Relaxed structures from a DFT study of these cases:
- an O vacancy with added H near the interface of amorphous HfO2 on amorphous InGaZn4O7
- an O vacancy near the interface of amorphous HfO2 on amorphous InGaZn4O7

They can include metastable forms and reference structures, such as a clean host or a free molecule. Learned potentials proposed many of the starting structures, and made any amorphous part.

A periodic cell (Ga11HHf40In11O156Zn44, charge +3), relaxed in r2SCAN:
263
Lattice="11 0 0 0 11 0 0 0 26.5684" pbc="T T T"
H 3.179 10.72 0.213
O 3.131 6.798 0.603
O 0.051 7.159 0.586
In 1.481 2.533 0.854
O 9.717 9.466 0.899
O 6.557 8.864 0.965
Zn 0.154 10.796 1.003
Zn 7.326 7.023 1.149
O 6.132 5.482 1.292
O 1.545 4.546 1.416
O 1.979 10.032 1.417
Zn 5.906 1.724 1.498
O 5.09 10.901 1.489
In 7.983 10.358 1.674
Zn 2.681 8.333 1.755
O 10.862 1.59 1.975
Zn 4.437 6.034 1.988
Zn 10.162 7.88 2.217
O 7.79 1.348 2.28
Zn 3.329 0.115 2.391
O 2.61 1.883 2.51
O 5.367 3.204 2.547
O 8.867 4.083 2.678
Zn 6.894 4.332 2.711
O 8.416 7.226 2.746
Zn 5.5 9.133 2.729
Ga 9.27 2.319 2.754
O 4.194 7.8 2.897
Zn 1.458 5.183 3.21
O 3.461 5.426 3.599
O 0.113 6.516 3.626
O 7.05 9.944 3.623
Zn 0.947 1.885 3.729
In 3.737 3.253 3.766
O 10.253 9.176 3.917
In 9.001 5.715 4.125
O 4.067 10.51 4.081
Zn 5.845 0.295 4.448
O 1.699 3.569 4.414
O 9.971 1.86 4.486
O 2.175 8.372 4.496
O 7.052 4.893 4.609
Ga 3.571 6.988 4.707
Zn 8.254 8.82 4.685
Ga 0.395 7.95 4.774
Zn 10.203 10.937 4.763
O 5.035 2.075 5.031
O 1.304 0.304 5.079
Ga 2.741 10.01 5.213
Zn 6.392 3.369 5.515
O 8.275 7.194 5.678
O 5.07 7.408 5.681
O 10.045 4.973 5.84
Zn 1.041 4.723 5.911
Zn 9.582 3.075 6.101
Zn 6.516 6.149 6.117
O 8.897 10.344 6.094
O 2.422 6.121 6.214
O 6.032 10.854 6.397
Ga 1.199 1.372 6.64
O 0.113 7.924 6.575
O 7.795 2.41 6.7
Zn 4.696 1.323 6.785
Zn 5.368 8.987 6.76
Ga 7.723 0.503 6.949
O 0.49 3.028 6.899
O 5.337 4.507 6.871
O 3.292 9.452 6.9
In 9.458 6.582 7.342
O 2.865 1.105 7.37
Zn 10.276 9.568 7.423
Zn 3.707 5.304 7.51
Zn 1.986 7.685 7.584
O 0.032 0.378 7.663
O 7.612 5.538 7.958
O 6.352 8.352 8.344
In 6.562 3.682 8.442
O 5.232 2.034 8.51
Ga 2.669 10.477 8.474
Zn 0.645 3.896 8.715
O 10.702 5.585 8.715
O 9.405 8.394 8.749
O 7.716 0.289 8.752
O 3.462 6.928 8.837
O 1.379 9.167 8.782
O 2.61 4.17 8.87
Zn 3.315 2.382 9.219
Ga 0.224 0.951 9.423
Zn 4.641 8.37 9.453
Zn 5.744 0.565 9.641
In 6.745 6.482 9.61
O 4.19 10.263 9.592
O 2.034 0.811 9.805
O 10.674 2.624 9.807
In 7.72 9.365 9.798
O 5.336 4.922 10.014
In 10.947 8.967 10.344
Zn 8.272 1.383 10.418
O 7.362 3.147 10.408
O 10.1 10.902 10.372
In 3.277 5.535 10.452
Ga 10.302 5.935 10.454
O 8.447 6.145 10.861
O 6.059 8.024 10.852
O 4.075 2.115 11.036
O 0.579 7.121 11.037
O 6.911 0.002 11.092
Zn 5.57 3.38 11.366
In 3.318 0.012 11.525
O 8.953 8.89 11.502
Zn 8.428 4.293 11.625
O 10.425 4.575 11.716
Zn 10.779 2.65 11.768
O 1.577 9.815 11.909
O 2.289 4.61 12.079
O 3.713 6.913 12.084
Zn 2.074 7.978 12.159
Zn 9.412 10.661 12.24
O 9.085 1.629 12.275
Zn 2.744 2.687 12.404
Zn 8.298 7.402 12.528
Ga 5.164 7.976 12.56
O 4.7 9.766 12.582
Zn 6.372 10.801 12.934
O 1.013 1.847 12.989
Zn 0.575 5.46 13.059
O 5.137 4.033 13.166
O 6.544 7.048 13.4
O 3.694 0.975 13.451
O 8.184 4.133 13.553
Zn 3.483 5.145 13.616
Zn 1.038 10.905 13.688
O 6.533 1.634 13.768
Ga 8.26 2.298 13.832
O 1.378 7.142 13.757
O 9.541 6.691 13.867
O 10.207 10.007 13.878
Zn 6.484 5.11 13.952
Zn 10.736 8.151 14.292
O 7.146 9.602 14.281
O 2.952 3.243 14.408
O 10.939 4.296 14.639
Zn 4.072 10.289 14.584
Hf 4.801 2.257 14.666
O 4.507 8.224 14.709
O 2.173 9.775 14.885
Hf 1.14 2.723 14.995
O 9.296 1.544 15.155
Hf 9.281 5.285 15.318
O 3.091 5.791 15.446
Hf 2.564 7.749 15.382
Hf 8.73 10.351 15.353
Hf 6.502 7.86 15.491
O 0.946 0.9 15.647
O 7.256 5.914 15.597
O 4.758 0.695 15.999
O 5.097 3.782 16.041
O 0.621 7.997 16.132
O 8.456 8.364 16.102
O 8.202 3.79 16.224
O 7.53 0.482 16.545
O 10.201 10.043 16.656
O 1.847 3.336 16.839
Hf 1.281 10.282 16.857
O 5.358 6.54 17.011
O 5.866 9.092 16.996
Hf 3.401 4.661 17.103
O 9.812 6.036 17.121
Hf 8.751 2.087 17.167
O 2.889 8.742 17.18
Hf 6.596 4.726 17.347
Hf 10.059 8.045 17.422
Hf 5.83 0.058 17.63
O 1.923 0.677 18.114
O 10.245 3.525 18.076
Hf 4.467 7.921 18.154
O 10.122 1.049 18.318
O 7.241 2.827 18.293
O 2.981 6.216 18.395
Hf 0.907 2.3 18.516
O 4.888 4.261 18.506
O 0.32 9.349 18.633
O 7.676 5.794 18.747
O 4.693 9.863 18.943
O 7.449 0.21 19.013
O 8.753 8.606 18.957
O 5.082 1.471 19.193
Hf 9.554 5.106 19.172
O 2.289 3.763 19.28
O 0.265 6.783 19.381
Hf 9.332 10.591 19.523
O 5.626 7.435 19.854
Hf 4.189 3.209 20.066
Hf 1.841 5.639 20.093
Hf 7.185 1.966 20.215
Hf 7.645 7.666 20.325
O 8.603 3.597 20.397
Hf 1.002 8.727 20.376
O 0.572 1.962 20.541
Hf 4.298 10.938 20.518
O 2.346 10.275 20.56
O 10.882 4.625 20.78
O 2.663 7.53 20.77
O 8.925 1.072 20.855
O 8.907 6.345 20.99
O 10.795 10.28 21.038
O 3.296 1.645 21.134
O 5.893 3.324 21.144
O 3.588 4.965 21.217
O 8.278 9.474 21.317
O 6.125 0.508 21.4
Hf 9.942 2.686 21.577
Hf 4.691 7.34 21.66
Hf 1.569 0.703 21.802
O 4.663 9.426 21.901
O 10.88 7.868 22.082
O 6.631 8.018 22.322
O 1.369 5.808 22.38
Hf 10.206 5.805 22.443
O 5.838 5.827 22.567
Hf 6.556 10.098 22.642
O 7.909 2.483 22.763
Hf 9.859 9.792 22.841
O 1.446 9.635 22.918
O 10.891 1.058 23.038
O 1.797 3.12 23.015
Hf 6.562 4.005 22.978
Hf 2.968 4.619 23.136
O 10.316 3.851 23.252
O 3.55 7.053 23.315
Hf 1.538 7.623 23.391
O 8.3 5.428 23.526
O 4.65 3.405 23.645
O 8.265 10.836 23.567
O 2.595 0.758 23.702
O 8.775 8.234 23.863
Hf 7.107 6.979 24.112
O 5.704 0.379 24.294
Hf 0.515 2.46 24.513
O 0.032 6.71 24.545
Hf 7.82 1.473 24.679
Hf 4.06 1.848 24.787
O 10.746 9.621 24.778
Hf 1.718 10.348 24.842
O 2.584 5.563 24.946
O 5.555 8.536 24.937
O 7.191 3.495 25.013
Zn 9.14 4.12 24.954
O 2.337 8.437 25.148
O 9.559 2.066 25.207
O 5.587 5.879 25.185
Hf 4.024 7.097 25.337
O 2.433 2.784 25.578
Hf 9.838 8.046 25.689
O 0.022 4.109 25.798
O 3.603 10.82 25.897
O 0.861 0.833 26.01
O 8.164 6.966 25.962
Hf 5.684 10.206 26.139
O 7.396 0.212 26.309
O 5.171 2.368 26.349
Zn 5.901 4.246 26.311
Hf 1.142 5.671 26.376

A periodic cell (Ga11HHf40In11O156Zn44, charge +3), relaxed in r2SCAN:
263
Lattice="11 0 0 0 11 0 0 0 26.5684" pbc="T T T"
Zn 10.124 0.455 0.1
O 0.032 7.217 0.625
O 3.144 6.751 0.665
In 1.402 2.556 0.839
O 9.584 9.623 0.783
O 6.403 8.839 0.967
Zn 7.285 7.063 1.151
O 6.155 5.484 1.287
O 1.492 4.565 1.421
Zn 5.912 1.807 1.486
O 2.011 9.832 1.481
O 5.181 10.972 1.489
In 7.819 10.344 1.699
O 10.693 1.683 1.827
H 1.135 10.011 1.848
Zn 4.431 5.889 2.019
Zn 2.712 8.143 1.994
Zn 3.384 0.141 2.144
Zn 10.118 7.954 2.199
O 7.72 1.367 2.302
O 2.514 1.81 2.473
O 5.247 3.273 2.507
Ga 9.199 2.356 2.738
O 8.793 4.118 2.681
Zn 6.826 4.338 2.741
O 8.385 7.298 2.759
Zn 5.433 9.112 2.75
O 4.291 7.651 3.003
Zn 1.399 5.144 3.225
Zn 0.856 1.826 3.644
O 3.398 5.353 3.627
O 0.063 6.481 3.629
O 7.003 9.92 3.648
In 3.647 3.176 3.76
O 10.279 9.161 3.871
O 4.025 10.468 3.942
In 8.968 5.725 4.117
Zn 5.776 0.276 4.42
O 9.941 1.837 4.442
O 1.621 3.498 4.393
O 2.168 8.312 4.391
O 7.016 4.89 4.627
Ga 3.576 6.896 4.746
Zn 8.225 8.782 4.653
Zn 10.164 10.914 4.723
Ga 0.384 7.915 4.754
O 1.277 0.269 5.031
O 4.997 2.049 5.003
Ga 2.725 9.978 5.117
Zn 6.351 3.351 5.51
O 8.271 7.18 5.679
O 10.015 4.948 5.834
O 5.029 7.336 5.78
Zn 1.008 4.68 5.899
Zn 9.556 3.048 6.081
O 8.879 10.316 6.063
O 2.392 6.083 6.216
Zn 6.514 6.122 6.158
O 5.996 10.829 6.375
Ga 1.183 1.341 6.592
O 0.114 7.913 6.552
O 7.77 2.377 6.666
Zn 4.68 1.311 6.776
Zn 5.34 8.967 6.766
O 3.253 9.44 6.823
Ga 7.696 0.471 6.918
O 0.462 2.99 6.888
O 5.311 4.456 6.883
O 2.846 1.092 7.336
In 9.456 6.559 7.337
Zn 10.258 9.55 7.396
Zn 3.696 5.285 7.517
O 0.033 0.345 7.639
Zn 1.978 7.664 7.574
O 7.595 5.519 7.953
O 6.351 8.336 8.342
In 6.545 3.656 8.447
Ga 2.66 10.461 8.431
O 5.218 2.004 8.504
O 7.709 0.264 8.725
Zn 0.634 3.869 8.702
O 10.698 5.564 8.711
O 9.409 8.372 8.733
O 3.455 6.907 8.832
O 1.392 9.142 8.771
O 2.596 4.15 8.872
Zn 3.305 2.362 9.214
Ga 0.222 0.929 9.397
Zn 4.639 8.346 9.453
Zn 5.748 0.526 9.614
In 6.744 6.459 9.618
O 4.183 10.241 9.552
O 2.033 0.79 9.779
O 10.667 2.598 9.799
In 7.726 9.344 9.786
O 5.33 4.9 10.014
In 10.956 8.947 10.329
O 10.099 10.879 10.35
Zn 8.274 1.363 10.406
O 7.362 3.127 10.404
In 3.269 5.518 10.454
Ga 10.307 5.915 10.454
O 6.057 8.005 10.85
O 8.451 6.124 10.861
O 4.068 2.099 11.031
O 0.586 7.104 11.033
O 6.915 10.983 11.074
Zn 5.57 3.357 11.368
O 8.96 8.869 11.491
In 3.323 10.998 11.506
Zn 8.433 4.272 11.627
O 10.434 4.556 11.714
Zn 10.789 2.629 11.76
O 1.583 9.805 11.902
O 2.294 4.595 12.087
O 3.716 6.899 12.082
Zn 2.079 7.968 12.164
Zn 9.424 10.641 12.225
O 9.093 1.61 12.267
Zn 2.753 2.671 12.412
Zn 8.308 7.388 12.532
Ga 5.168 7.961 12.562
O 4.705 9.753 12.565
Zn 6.377 10.789 12.921
O 1.02 1.839 12.992
Zn 0.58 5.45 13.062
O 5.15 4.021 13.165
O 3.713 0.964 13.445
O 6.55 7.035 13.403
O 8.198 4.12 13.556
Zn 3.497 5.137 13.613
Zn 1.05 10.895 13.69
O 6.549 1.621 13.76
Ga 8.277 2.286 13.83
O 1.39 7.134 13.765
O 9.555 6.683 13.871
O 10.218 9.998 13.868
Zn 6.499 5.095 13.963
Zn 10.751 8.146 14.296
O 7.156 9.596 14.271
O 2.969 3.23 14.416
O 10.956 4.295 14.649
Zn 4.08 10.283 14.579
Hf 4.82 2.246 14.666
O 4.516 8.221 14.707
O 2.184 9.764 14.888
Hf 1.155 2.717 15
O 9.319 1.541 15.155
Hf 9.302 5.284 15.335
Hf 8.738 10.351 15.341
O 3.118 5.785 15.442
Hf 2.575 7.741 15.396
Hf 6.506 7.853 15.496
O 0.97 0.893 15.648
O 7.275 5.909 15.604
O 4.771 0.69 16.002
O 5.129 3.776 16.038
O 0.634 7.994 16.144
O 8.463 8.367 16.098
O 8.234 3.787 16.237
O 7.538 0.488 16.525
O 10.216 10.044 16.64
O 1.864 3.33 16.844
Hf 1.297 10.282 16.864
O 5.381 6.546 17.022
O 5.875 9.093 16.996
Hf 3.426 4.646 17.096
O 9.835 6.045 17.139
Hf 8.77 2.073 17.174
O 2.902 8.741 17.192
Hf 6.62 4.726 17.359
Hf 10.055 8.061 17.415
Hf 5.851 0.056 17.629
O 1.947 0.672 18.121
O 10.27 3.526 18.1
Hf 4.479 7.917 18.176
O 10.159 1.047 18.312
O 7.268 2.838 18.298
O 3 6.2 18.371
Hf 0.933 2.299 18.524
O 4.909 4.252 18.508
O 0.309 9.366 18.651
O 7.703 5.793 18.764
O 7.501 0.234 18.989
O 8.759 8.623 18.951
O 4.722 9.866 18.951
O 5.102 1.478 19.197
Hf 9.576 5.102 19.196
O 2.32 3.757 19.293
O 0.323 6.806 19.436
Hf 9.372 10.595 19.54
O 5.666 7.448 19.862
Hf 4.211 3.208 20.08
Hf 1.899 5.645 20.101
Hf 7.22 1.981 20.212
Hf 7.681 7.676 20.335
O 8.625 3.619 20.415
Hf 1.036 8.706 20.372
O 0.611 1.966 20.549
Hf 4.331 10.944 20.524
O 2.385 10.252 20.573
O 2.756 7.556 20.688
O 8.963 1.095 20.843
O 10.921 4.626 20.811
O 8.98 6.377 20.984
O 5.927 3.342 21.142
O 10.864 10.296 21.069
O 3.321 1.633 21.168
O 3.634 4.994 21.205
O 8.343 9.496 21.314
O 6.178 0.508 21.368
Hf 9.981 2.693 21.59
Hf 4.717 7.395 21.666
Hf 1.582 0.67 21.805
O 4.711 9.459 21.926
O 10.928 7.93 22.139
O 6.688 8.031 22.306
Hf 10.271 5.832 22.444
O 1.425 5.901 22.379
O 5.826 5.856 22.582
Hf 6.636 10.118 22.625
O 7.933 2.5 22.773
Hf 9.921 9.841 22.88
O 10.884 1.141 22.999
O 1.865 3.295 23.039
Hf 6.602 4.048 22.96
O 1.565 9.69 23.027
Hf 3.101 4.733 23.159
O 10.332 3.853 23.289
O 3.578 7.093 23.338
O 8.34 5.498 23.497
Hf 1.564 7.677 23.478
O 8.327 10.893 23.549
O 4.72 3.439 23.66
O 2.434 0.945 23.76
O 8.79 8.319 23.901
Hf 7.136 7.021 24.127
O 5.818 0.428 24.228
Hf 0.652 2.492 24.444
O 0.045 6.749 24.595
Hf 7.757 1.496 24.661
Hf 4.058 1.868 24.839
O 10.801 9.699 24.827
O 5.569 8.56 24.904
O 7.325 3.562 25.014
Zn 9.208 4.15 24.968
O 2.588 5.632 24.972
Hf 1.871 10.41 24.989
O 5.613 5.91 25.188
O 2.388 8.443 25.241
O 9.57 1.866 25.356
Hf 4.048 7.127 25.398
O 2.5 2.864 25.631
Hf 9.831 8.128 25.721
O 0.049 4.092 25.789
O 3.708 10.958 25.798
O 0.907 0.91 26.007
O 8.17 7.016 25.98
Hf 5.619 10.253 26.079
O 7.388 0.209 26.299
O 5.308 2.415 26.291
Zn 5.984 4.29 26.284
Hf 1.133 5.714 26.391

A periodic cell (Ga11HHf40In11O156Zn44, charge +3), relaxed in HSE06:
263
Lattice="11 0 0 0 11 0 0 0 26.5684" pbc="T T T"
Zn 10.135 0.468 0.111
O 0.029 7.208 0.618
O 3.143 6.755 0.651
In 1.429 2.549 0.829
O 9.585 9.62 0.777
O 6.416 8.827 0.963
Zn 7.292 7.04 1.144
O 6.15 5.465 1.288
O 1.489 4.555 1.396
Zn 5.93 1.776 1.471
O 2.017 9.828 1.483
O 5.171 10.946 1.474
In 7.821 10.323 1.684
O 10.72 1.696 1.809
H 1.137 10.005 1.828
Zn 4.433 5.905 2.01
Zn 2.707 8.136 1.984
Zn 3.384 0.134 2.156
O 7.765 1.342 2.244
Zn 10.122 7.915 2.212
O 2.53 1.814 2.459
O 5.274 3.222 2.518
Ga 9.217 2.344 2.718
O 8.793 4.098 2.695
Zn 6.823 4.325 2.748
Zn 5.441 9.103 2.742
O 8.39 7.261 2.76
O 4.279 7.656 2.998
Zn 1.415 5.126 3.203
Zn 0.874 1.822 3.639
O 3.415 5.338 3.608
O 0.07 6.456 3.642
O 7.006 9.916 3.635
In 3.667 3.166 3.749
O 10.28 9.132 3.882
O 4.008 10.459 3.951
In 8.963 5.701 4.123
O 9.955 1.818 4.414
O 1.644 3.488 4.375
O 2.161 8.302 4.406
Zn 5.75 0.235 4.461
O 7.016 4.872 4.633
Zn 8.228 8.762 4.636
Ga 3.568 6.88 4.74
Zn 10.165 10.899 4.715
Ga 0.386 7.888 4.768
O 1.277 0.26 5.032
O 4.988 2.049 5.016
Ga 2.716 9.964 5.126
Zn 6.36 3.335 5.541
O 8.274 7.162 5.677
O 10.003 4.926 5.832
O 5.016 7.327 5.77
Zn 1 4.654 5.873
O 8.863 10.317 6.048
Zn 9.559 3.017 6.066
Zn 6.501 6.112 6.144
O 2.378 6.059 6.171
O 5.971 10.808 6.402
Ga 1.187 1.317 6.597
O 7.777 2.342 6.645
O 0.105 7.903 6.563
Zn 4.676 1.321 6.791
O 3.222 9.432 6.838
Ga 7.674 0.455 6.916
O 0.47 2.969 6.879
O 5.307 4.447 6.903
Zn 5.271 8.921 6.856
O 2.846 1.067 7.336
In 9.442 6.535 7.329
Zn 10.21 9.543 7.367
Zn 3.681 5.302 7.497
O 0.037 0.323 7.637
Zn 1.977 7.676 7.578
O 7.577 5.529 7.973
O 6.254 8.325 8.434
O 5.212 2.021 8.524
In 6.5 3.699 8.492
Ga 2.66 10.458 8.461
O 7.687 0.242 8.72
Zn 0.62 3.872 8.69
O 10.679 5.568 8.708
O 9.356 8.377 8.714
O 3.44 6.886 8.759
O 1.394 9.145 8.812
O 2.58 4.159 8.906
Zn 3.295 2.372 9.223
Ga 0.23 0.929 9.385
Zn 5.745 0.501 9.583
In 6.746 6.503 9.623
O 4.168 10.24 9.602
Zn 4.55 8.301 9.691
O 2.035 0.812 9.769
O 10.663 2.592 9.788
In 7.691 9.355 9.82
O 5.338 4.95 10.052
In 10.874 8.945 10.257
O 10.099 10.897 10.338
Zn 8.264 1.376 10.403
O 7.347 3.144 10.415
In 3.272 5.563 10.428
Ga 10.303 5.932 10.447
O 8.459 6.118 10.854
O 6.239 8.053 10.936
O 0.539 7.155 11.021
O 6.918 0.025 11.073
O 4.033 2.15 11.057
Zn 5.552 3.38 11.389
In 3.335 0.05 11.53
O 8.986 8.891 11.481
Zn 8.462 4.28 11.616
O 3.739 7.349 11.555
Zn 10.779 2.634 11.744
O 10.486 4.576 11.699
O 1.588 9.939 11.964
Zn 2.029 8.071 12.095
O 2.433 4.747 12.175
Zn 9.475 10.655 12.218
O 9.096 1.625 12.271
Zn 2.75 2.74 12.435
Zn 8.28 7.408 12.502
Ga 5.173 8.032 12.57
O 4.738 9.832 12.605
Zn 6.412 10.832 12.925
O 1.026 1.919 13
Zn 0.611 5.484 13.056
O 5.161 4.02 13.216
O 6.52 7.03 13.403
O 3.727 1.013 13.461
O 8.223 4.131 13.547
O 1.447 7.182 13.712
Zn 1.065 10.92 13.708
O 6.57 1.639 13.799
Ga 8.293 2.302 13.835
Zn 3.512 5.016 13.825
O 9.546 6.704 13.866
O 10.215 10.016 13.881
Zn 6.534 5.105 13.951
Zn 10.758 8.154 14.263
O 7.167 9.596 14.269
O 2.953 3.204 14.471
O 10.968 4.335 14.65
O 4.494 8.159 14.621
Zn 4.077 10.305 14.569
Hf 4.83 2.242 14.694
O 2.212 9.784 14.93
Hf 1.117 2.72 15.015
O 9.328 1.567 15.166
Hf 9.304 5.303 15.333
Hf 8.74 10.352 15.348
Hf 2.567 7.75 15.387
O 3.062 5.788 15.542
Hf 6.509 7.855 15.477
O 0.954 0.885 15.632
O 7.281 5.919 15.604
O 4.781 0.689 16.011
O 5.089 3.79 16.073
O 0.619 8 16.109
O 8.456 8.375 16.101
O 8.228 3.806 16.239
O 7.547 0.495 16.529
O 10.211 10.045 16.648
O 1.823 3.322 16.856
O 5.841 9.103 16.949
Hf 1.292 10.281 16.863
O 5.401 6.558 17.021
O 9.837 6.052 17.145
Hf 8.771 2.09 17.175
Hf 3.391 4.624 17.187
O 2.898 8.714 17.194
Hf 6.609 4.732 17.355
Hf 10.051 8.067 17.405
Hf 5.859 0.053 17.628
O 1.933 0.675 18.11
O 10.259 3.521 18.097
Hf 4.489 7.915 18.166
O 10.15 1.049 18.314
O 7.263 2.837 18.292
O 3.027 6.212 18.434
Hf 0.918 2.293 18.529
O 4.918 4.25 18.537
O 0.312 9.35 18.64
O 7.699 5.794 18.771
O 8.762 8.613 18.95
O 4.741 9.856 18.944
O 7.498 0.225 18.988
O 5.102 1.469 19.197
Hf 9.563 5.09 19.205
O 2.342 3.77 19.256
O 0.348 6.809 19.462
Hf 9.367 10.588 19.537
O 5.663 7.45 19.869
Hf 4.215 3.198 20.099
Hf 1.899 5.642 20.137
Hf 7.217 1.972 20.204
Hf 7.684 7.661 20.329
O 8.627 3.606 20.41
Hf 1.034 8.697 20.37
O 0.615 1.965 20.549
Hf 4.334 10.933 20.517
O 2.39 10.243 20.567
O 8.959 1.087 20.835
O 10.918 4.617 20.805
O 2.731 7.545 20.763
O 8.985 6.365 20.98
O 5.932 3.327 21.146
O 10.859 10.283 21.06
O 3.321 1.617 21.157
O 3.624 4.958 21.221
O 8.343 9.484 21.305
O 6.175 0.501 21.358
Hf 9.978 2.678 21.59
Hf 4.728 7.392 21.677
Hf 1.581 0.658 21.799
O 4.723 9.452 21.921
O 10.931 7.915 22.135
O 6.694 8.025 22.307
Hf 10.27 5.819 22.446
O 1.418 5.871 22.392
O 5.842 5.85 22.578
Hf 6.647 10.112 22.609
O 7.934 2.49 22.769
Hf 9.928 9.819 22.877
O 10.889 1.135 22.988
O 1.862 3.274 23.041
Hf 6.606 4.039 22.962
O 1.549 9.684 23.012
Hf 3.095 4.71 23.174
O 10.33 3.842 23.277
O 3.585 7.06 23.339
O 8.344 5.488 23.497
Hf 1.576 7.667 23.454
O 8.333 10.877 23.539
O 2.44 0.927 23.745
O 4.72 3.429 23.657
O 8.797 8.309 23.9
Hf 7.142 7.012 24.13
O 5.826 0.415 24.217
Hf 0.651 2.48 24.442
O 0.059 6.752 24.587
Hf 7.76 1.476 24.651
Hf 4.063 1.847 24.829
O 10.808 9.687 24.818
O 5.571 8.541 24.907
O 7.32 3.542 25.002
Zn 9.206 4.125 24.958
O 2.595 5.617 24.978
Hf 1.872 10.401 24.97
O 5.619 5.903 25.184
O 2.399 8.436 25.209
O 9.569 1.861 25.346
Hf 4.049 7.114 25.389
O 2.503 2.845 25.619
Hf 9.838 8.128 25.72
O 0.052 4.086 25.77
O 3.714 10.941 25.771
O 0.914 0.902 25.993
O 8.181 7.011 25.973
Hf 5.623 10.239 26.074
O 7.386 0.19 26.283
O 5.305 2.396 26.281
Zn 5.978 4.275 26.275
Hf 1.126 5.705 26.373
